Relaxed structures: In0.5Ga0.5As/In0.8125Ga0.1875P on In0.375Ga0.625As(001)

Each layer is strained to the substrate's lattice, and an alloy is one quasirandom cell.

Bulk In0.8125Ga0.1875P, strained in its (001) plane (In0.8125Ga0.1875P), relaxed in r2SCAN+rVV10:
{"group": "C2", "cell": {"a": 11.628, "b": 11.628, "c": 11.567, "beta": 90.0}, "sites": [["Ga", "2a", 0, 0.7447, 0], ["Ga", "4c", 0.0004, 0.5024, 0.2473], ["In", "2a", 0, 0.255, 0], ["In", "2b", 0, 0.2552, 0.5], ["In", "2b", 0, 0.7453, 0.5], ["In", "4c", 0.0003, 0.9973, 0.2473], ["In", "4c", 0.2453, 0.5003, 0.5006], ["In", "4c", 0.2458, 0.4997, 0.9998], ["In", "4c", 0.2477, 0.7499, 0.7522], ["In", "4c", 0.248, 0.7501, 0.2472], ["P", "4c", 0.1131, 0.6247, 0.875], ["P", "4c", 0.1189, 0.619, 0.3671], ["P", "4c", 0.1191, 0.3813, 0.1325], ["P", "4c", 0.1195, 0.3823, 0.6354], ["P", "4c", 0.1197, 0.8675, 0.1147], ["P", "4c", 0.1252, 0.1255, 0.8776], ["P", "4c", 0.1257, 0.8745, 0.6225], ["P", "4c", 0.126, 0.1252, 0.3748]]}

A superlattice of the two layers (24 As, 17 Ga, 31 In and 24 P atoms), relaxed in r2SCAN:
96
Lattice="8.2222 0 0 0 8.2222 0 0 0 35.1119" pbc="T T T"
Ga 4.152 4.143 0.679
Ga 8.174 4.153 0.665
Ga 4.16 8.179 0.698
In 8.178 8.185 0.683
As 2.051 4.147 1.978
As 6.164 4.191 2.114
As 2.162 8.202 2.092
As 6.062 8.133 2.229
In 2.101 2.103 3.608
Ga 6.127 6.123 3.631
In 6.134 2.09 3.676
In 2.09 6.133 3.66
As 8.107 6.165 5.061
As 0.025 2.051 5.177
As 4.223 6.065 5.182
As 4.098 2.167 5.297
In 8.191 4.146 6.709
Ga 4.152 4.153 6.718
In 4.146 8.192 6.718
In 8.182 8.181 6.715
As 2.162 4.22 8.144
As 6.068 4.115 8.256
As 2.053 8.114 8.26
As 6.163 0.009 8.37
In 2.088 2.091 9.675
Ga 6.128 2.096 9.694
Ga 2.095 6.13 9.671
Ga 6.137 6.14 9.681
As 0.005 6.07 11.002
As 8.117 2.162 11.107
As 4.114 6.164 11.112
As 4.213 2.055 11.215
Ga 4.139 4.141 12.54
Ga 8.184 4.151 12.521
Ga 4.148 8.188 12.55
In 8.191 8.194 12.544
As 2.047 4.102 13.85
As 2.166 0.02 13.963
As 6.166 4.217 13.959
As 6.06 8.112 14.073
In 2.101 2.101 15.536
In 6.136 2.09 15.493
In 2.088 6.133 15.479
Ga 6.125 6.126 15.507
As 8.126 6.179 16.909
As 4.198 6.052 17.026
As 8.207 2.035 17.05
As 4.145 2.174 17.166
In 8.186 4.155 18.543
Ga 4.158 4.162 18.593
In 4.147 8.179 18.552
In 8.171 8.168 18.603
P 2.152 4.143 19.879
P 6.081 4.217 20.015
P 2.071 8.202 20
P 6.133 8.106 20.137
In 2.097 2.099 21.401
In 6.131 2.087 21.447
In 2.088 6.131 21.454
Ga 6.123 6.122 21.471
P 0.014 2.06 22.849
P 8.121 6.149 22.786
P 4.201 6.062 22.905
P 4.102 2.156 22.966
Ga 4.127 4.12 24.311
In 8.209 4.121 24.309
In 4.123 8.207 24.314
In 8.205 8.202 24.31
P 2.159 4.122 25.673
P 6.064 4.107 25.697
P 6.155 0.002 25.815
P 2.063 8.216 25.79
In 2.097 2.096 27.24
In 6.129 2.094 27.246
In 2.096 6.13 27.231
In 6.125 6.127 27.238
P 8.215 2.073 28.686
P 0.002 6.145 28.659
P 4.123 2.151 28.808
P 4.107 6.071 28.783
In 8.202 8.204 30.145
Ga 4.121 4.126 30.158
In 8.207 4.125 30.177
In 4.122 8.207 30.188
P 2.169 4.101 31.512
P 2.039 0.014 31.625
P 6.048 4.203 31.576
P 6.173 8.118 31.691
In 6.132 2.085 33.018
In 2.085 6.132 33.026
Ga 6.125 6.124 33.013
In 2.095 2.095 33.074
P 8.111 6.055 34.353
P 8.199 2.169 34.483
P 4.213 6.164 34.461
P 4.143 2.047 34.591
